Relaxed structures: I4/mmm In(110) on Pm-3m VTc(100)

4 cells of In(110) on 5 of VTc(100), with [1-1-1] along [012]; the film is strained by +1.5% and +0.6% in the plane and −1.8% along its normal. The learned potential PET-MAD placed the film on the substrate, for up to three pairs of terminations. DFT then relaxed up to 6 Å on each side of the interface, with the rest of the substrate held and the rest of the film rigid, and the same atoms of each slab alone.

The interface (In20Tc20V20), relaxed in r2SCAN+rVV10:
60
Lattice="3.0031 6.0062 0 -6.0062 3.0031 0 0 0 34.56" pbc="T T F"
V -6.002 3.005 6.521
V -2.999 3.005 6.521
V 0.004 3.005 6.521
V -2.999 6.008 6.521
V 0.004 6.008 6.521
Tc -1.502 1.503 7.796
Tc -4.505 4.506 7.796
Tc -1.502 4.506 7.796
Tc 1.501 4.506 7.796
Tc -1.502 7.509 7.796
V 0 0.002 9.389
V -3.003 3.005 9.389
V 0 3.005 9.389
V -3.004 6.008 9.389
V 0 6.008 9.389
Tc -1.502 1.502 10.828
Tc -4.505 4.505 10.828
Tc -1.502 4.505 10.828
Tc 1.502 4.505 10.828
Tc -1.502 7.508 10.828
V -0.001 0.001 12.389
V -3.002 3.004 12.389
V 0.001 3.003 12.39
V -3.003 6.007 12.382
V 0 6.008 12.39
Tc -1.502 1.503 13.823
Tc -4.507 4.506 13.811
Tc -1.502 4.506 13.815
Tc 1.501 4.506 13.815
Tc -1.501 7.509 13.811
V -5.997 3.016 15.401
V -3.013 2.995 15.4
V -0.015 3.015 15.403
V -3.004 6.009 15.382
V 0.013 5.998 15.403
Tc -4.491 4.515 16.727
Tc -1.52 4.536 16.743
Tc 1.516 4.479 16.743
Tc -1.518 7.5 16.729
Tc -1.505 1.503 16.768
In 0.101 2.968 18.649
In -2.988 3.144 18.644
In -3.017 8.869 18.65
In -0.103 6.045 18.657
In 1.623 4.157 21.029
In -1.854 5.058 20.967
In 0.034 1.169 21.312
In -3.232 2.007 21.342
In -0.851 3.066 23.532
In -3.854 4.567 23.532
In 0.65 6.069 23.532
In -2.353 7.571 23.532
In -0.099 0.808 25.824
In -3.103 2.31 25.824
In 1.402 3.811 25.824
In -1.601 5.313 25.824
In -0.85 3.065 28.117
In -3.853 4.566 28.117
In 0.652 6.068 28.117
In -2.352 7.569 28.117

The strained slab of I4/mmm In(110) alone (In20), relaxed in r2SCAN+rVV10:
20
Lattice="3.0031 6.0062 0 -6.0062 3.0031 0 0 0 22.4" pbc="T T F"
In -0.844 3.111 6.486
In -3.844 4.614 6.483
In 0.659 6.114 6.482
In -2.342 7.619 6.489
In -0.088 0.849 8.829
In -3.088 2.354 8.83
In 1.407 3.854 8.829
In -1.593 5.36 8.829
In -0.835 3.076 11.211
In -3.838 4.578 11.211
In 0.666 6.079 11.211
In -2.337 7.581 11.211
In -0.083 0.818 13.503
In -3.087 2.32 13.503
In 1.418 3.821 13.503
In -1.585 5.323 13.503
In -0.834 3.075 15.796
In -3.837 4.576 15.796
In 0.668 6.078 15.796
In -2.336 7.579 15.796
